Relaxed structures from a DFT study of H at the Σ9 (221)[1-10] symmetric tilt grain boundary in fcc Cu

They can include metastable forms and reference structures, such as a clean host or a free molecule. Learned potentials proposed many of the starting structures, and made any amorphous part.

A slab (Cu160H), relaxed in r2SCAN with the first 24 atoms held:
161
Lattice="5.0567 7.5851 0 -5.0567 7.5851 0 0 0 36.21" pbc="T T F"
Cu -3.795 8.882 16.549
Cu -1.267 8.882 16.549
Cu 1.262 8.882 16.549
Cu 3.79 8.882 16.549
Cu -2.531 6.708 17.066
Cu -0.002 6.707 17.066
Cu 2.526 6.708 17.066
Cu -0.002 14.293 17.066
Cu -1.267 4.665 17.564
Cu 1.262 4.665 17.564
Cu -1.267 12.25 17.564
Cu 1.262 12.25 17.564
Cu -0.002 0.872 18.65
Cu -2.531 8.457 18.65
Cu -0.002 8.457 18.65
Cu 2.526 8.457 18.65
Cu -1.267 2.915 19.148
Cu 1.262 2.915 19.148
Cu -1.267 10.5 19.148
Cu 1.262 10.5 19.148
Cu -2.531 5.089 19.665
Cu -0.002 5.089 19.665
Cu 2.526 5.089 19.665
Cu -0.002 12.674 19.665
H 1.244 3.012 6.393
Cu -2.548 6.712 6.482
Cu -0.02 6.709 6.487
Cu 2.508 6.709 6.487
Cu -0.021 14.297 6.482
Cu 1.244 4.622 6.95
Cu -1.306 4.644 6.992
Cu -1.263 12.229 6.993
Cu 1.244 12.218 6.992
Cu -0.014 2.534 7.482
Cu -2.553 10.118 7.481
Cu -0.019 10.127 7.547
Cu 2.509 10.127 7.546
Cu -3.812 8.033 8.128
Cu -1.284 8.062 8.114
Cu 1.245 8.052 8.114
Cu 3.775 8.061 8.113
Cu -2.543 5.916 8.777
Cu -0.011 5.907 8.769
Cu 2.504 5.907 8.769
Cu -0.021 13.501 8.777
Cu -1.27 3.776 9.324
Cu -1.293 11.362 9.325
Cu 1.247 11.372 9.341
Cu 1.247 3.791 9.365
Cu -0.012 1.685 9.911
Cu -2.549 9.27 9.91
Cu -0.015 9.261 9.928
Cu 2.512 9.26 9.926
Cu -3.809 7.173 10.541
Cu -1.277 7.173 10.535
Cu 1.248 7.175 10.537
Cu 3.773 7.173 10.535
Cu -2.541 5.053 11.118
Cu -0.018 5.058 11.126
Cu 2.516 5.057 11.126
Cu -0.019 12.638 11.119
Cu -1.279 2.939 11.707
Cu 1.25 2.938 11.718
Cu -1.278 10.524 11.707
Cu 1.25 10.526 11.708
Cu -0.015 0.848 12.321
Cu -2.54 8.434 12.321
Cu -0.014 8.434 12.331
Cu 2.517 8.435 12.33
Cu -3.803 6.329 12.909
Cu -1.276 6.331 12.914
Cu 1.253 6.333 12.911
Cu 3.782 6.331 12.914
Cu -2.539 4.203 13.484
Cu -0.011 4.203 13.485
Cu 2.519 4.203 13.485
Cu -0.009 11.788 13.485
Cu -1.271 2.11 14.117
Cu 1.256 2.107 14.117
Cu -1.273 9.695 14.117
Cu 1.256 9.694 14.115
Cu -0.007 0.018 14.717
Cu -2.537 7.604 14.718
Cu -0.008 7.604 14.723
Cu 2.521 7.604 14.722
Cu -1.272 5.47 15.247
Cu 1.258 5.47 15.245
Cu -1.269 13.056 15.247
Cu 1.258 13.056 15.247
Cu -0.003 3.353 15.89
Cu -2.532 10.938 15.889
Cu -0.003 10.937 15.889
Cu 2.524 10.938 15.889
Cu -3.796 7.145 20.325
Cu -1.268 7.145 20.324
Cu 1.26 7.145 20.326
Cu 3.788 7.145 20.324
Cu -0.006 1.678 20.967
Cu -2.535 9.263 20.968
Cu -0.006 9.263 20.967
Cu 2.522 9.263 20.968
Cu -1.272 3.81 21.493
Cu 1.257 3.809 21.493
Cu -1.272 11.395 21.493
Cu 1.256 11.395 21.493
Cu -2.537 5.901 22.097
Cu -0.008 5.901 22.097
Cu 2.52 5.901 22.097
Cu -0.008 13.487 22.097
Cu -3.802 7.996 22.729
Cu -1.274 7.995 22.727
Cu 1.254 7.995 22.729
Cu 3.783 7.995 22.727
Cu -0.011 2.537 23.303
Cu -2.539 10.122 23.303
Cu -0.011 10.122 23.302
Cu 2.517 10.122 23.302
Cu -1.277 4.64 23.884
Cu 1.251 4.64 23.884
Cu -1.277 12.225 23.884
Cu 1.251 12.225 23.884
Cu -2.543 6.733 24.504
Cu -0.014 6.733 24.503
Cu 2.514 6.733 24.503
Cu -0.014 14.318 24.504
Cu -3.808 8.848 25.093
Cu -1.279 8.847 25.093
Cu 1.249 8.847 25.093
Cu 3.777 8.847 25.093
Cu -0.016 3.382 25.677
Cu -2.544 10.967 25.677
Cu -0.016 10.967 25.677
Cu 2.513 10.967 25.677
Cu -1.28 5.468 26.287
Cu 1.248 5.468 26.287
Cu -1.28 13.053 26.287
Cu 1.248 13.053 26.287
Cu -2.546 7.577 26.876
Cu -0.017 7.577 26.876
Cu 2.511 7.576 26.876
Cu 5.04 7.577 26.876
Cu -1.282 2.126 27.439
Cu 1.246 2.126 27.44
Cu -1.282 9.711 27.439
Cu 1.247 9.711 27.44
Cu -2.547 4.263 28.107
Cu -0.019 4.263 28.107
Cu 2.509 4.263 28.107
Cu -0.019 11.848 28.107
Cu -3.812 6.336 28.67
Cu -1.284 6.337 28.669
Cu 1.245 6.337 28.67
Cu 3.773 6.336 28.67
Cu -0.02 0.837 29.223
Cu -2.549 8.422 29.223
Cu -0.02 8.422 29.223
Cu 2.509 8.422 29.223
Cu -1.284 2.909 29.733
Cu 1.244 2.909 29.733
Cu -1.285 10.494 29.733
Cu 1.244 10.494 29.733
